Relaxed structures: In0.4375Al0.4375Ga0.125As/Al0.1875Ga0.8125As on GaAs(001)

Each layer is strained to the substrate's lattice, and an alloy is one quasirandom cell.

Bulk In0.4375Al0.4375Ga0.125As, strained in its (001) plane (7 Al, 16 As, 2 Ga and 7 In atoms), relaxed in r2SCAN+rVV10:
32
Lattice="7.9917 0 0 0 7.9917 0 0 0 12.068" pbc="T T T"
Al 0.037 4.028 0.699
Al 3.962 4.023 0.702
In 0.035 7.953 0.7
Al 3.955 7.955 0.707
As 5.998 3.994 2.032
As 5.895 0.001 2.167
As 1.997 4.109 2.154
As 2.094 7.885 2.287
In 2.011 2.047 3.744
In 5.984 2.049 3.743
Al 2.01 5.945 3.749
In 5.981 5.942 3.745
As 0.105 5.902 5.261
As 3.886 5.881 5.277
As 0.001 2.091 5.374
As 3.999 2.096 5.39
Ga 0.039 4.031 6.838
Al 3.972 4.025 6.832
In 0.035 7.96 6.845
In 3.96 7.954 6.84
As 5.985 4.111 8.211
As 2.021 4.008 8.321
As 5.991 7.889 8.419
As 1.999 0.004 8.526
Ga 2.014 2.055 9.833
In 5.968 2.06 9.829
Al 5.975 5.941 9.828
Al 2.015 5.95 9.834
As -0.001 5.877 11.199
As 0.101 2.103 11.311
As 3.993 5.976 11.291
As 3.885 2.005 11.401

A superlattice of the two layers (15 Al, 48 As, 22 Ga and 11 In atoms), relaxed in r2SCAN:
96
Lattice="7.9917 0 0 0 7.9917 0 0 0 35.0692" pbc="T T T"
Al 0.021 4.011 0.702
Al 3.977 4.011 0.713
In 0.023 7.978 0.763
Al 3.973 7.978 0.764
As 6 4 2.059
As 1.995 4.089 2.147
As 5.895 0.005 2.233
As 2.098 7.902 2.321
Al 2.01 5.935 3.747
In 2.012 2.057 3.778
In 5.984 2.064 3.782
In 5.983 5.937 3.784
As 0.117 5.898 5.277
As 3.876 5.873 5.293
As 0.004 2.096 5.405
As 3.997 2.098 5.424
Ga 0.043 4.035 6.862
Al 3.971 4.026 6.856
In 3.96 7.946 6.858
In 0.039 7.957 6.863
As 5.987 4.114 8.225
As 2.023 4.011 8.338
As 5.993 7.889 8.438
As 2.001 0.004 8.547
Ga 2.012 2.061 9.846
In 5.969 2.065 9.845
Al 2.015 5.947 9.849
Al 5.978 5.938 9.842
As 0.002 5.863 11.21
As 0.104 2.113 11.327
As 3.994 5.963 11.298
As 3.883 2.015 11.413
Al 0.042 4.03 12.797
Al 3.96 4.025 12.797
In 0.04 7.949 12.754
Al 3.954 7.951 12.755
As 5.998 3.997 14.128
As 5.893 7.989 14.195
As 2.001 4.117 14.265
As 2.101 7.869 14.332
In 2.013 2.014 15.797
In 5.977 2.017 15.797
Al 2.016 5.974 15.846
In 5.976 5.973 15.806
As 0.086 5.993 17.341
As 7.99 1.992 17.42
As 3.911 5.974 17.378
As 3.995 2.011 17.453
Ga 0.011 4.009 18.787
Ga 3.983 4.009 18.828
Al 0.012 7.97 18.783
Ga 3.984 7.973 18.799
As 1.989 3.997 20.232
As 6.001 4.013 20.205
As 1.993 7.986 20.219
As 5.998 7.971 20.192
Ga 1.997 1.994 21.631
Ga 5.993 1.994 21.601
Ga 1.997 5.995 21.637
Ga 5.994 5.995 21.633
As 4.002 1.998 23.034
As 7.983 1.995 23.035
As 3.997 5.993 23.047
As 7.99 5.995 23.049
Al 7.989 0.002 24.446
Al 7.989 3.992 24.446
Ga 3.997 0.002 24.457
Ga 3.997 3.993 24.457
As 1.992 0.002 25.861
As 5.998 0.001 25.863
As 1.994 3.994 25.862
As 5.996 3.995 25.864
Ga 1.997 1.998 27.278
Ga 5.993 1.998 27.276
Ga 1.997 5.994 27.278
Ga 5.993 5.994 27.276
As 3.997 1.992 28.682
As 7.989 1.996 28.695
As 3.998 6.001 28.686
As 7.988 5.996 28.699
Ga 3.998 0.003 30.106
Al 7.986 0.003 30.112
Ga 3.998 3.994 30.077
Ga 7.988 3.994 30.109
As 1.999 0.003 31.512
As 5.989 0.01 31.53
As 2.018 3.995 31.493
As 5.971 3.989 31.51
Ga 2.018 2.006 32.917
Ga 2.019 5.987 32.909
Ga 5.969 5.988 32.919
Ga 5.968 2.008 32.955
As 0.017 2.078 34.304
As 0.003 5.914 34.273
As 3.971 1.987 34.4
As 3.989 6.006 34.369
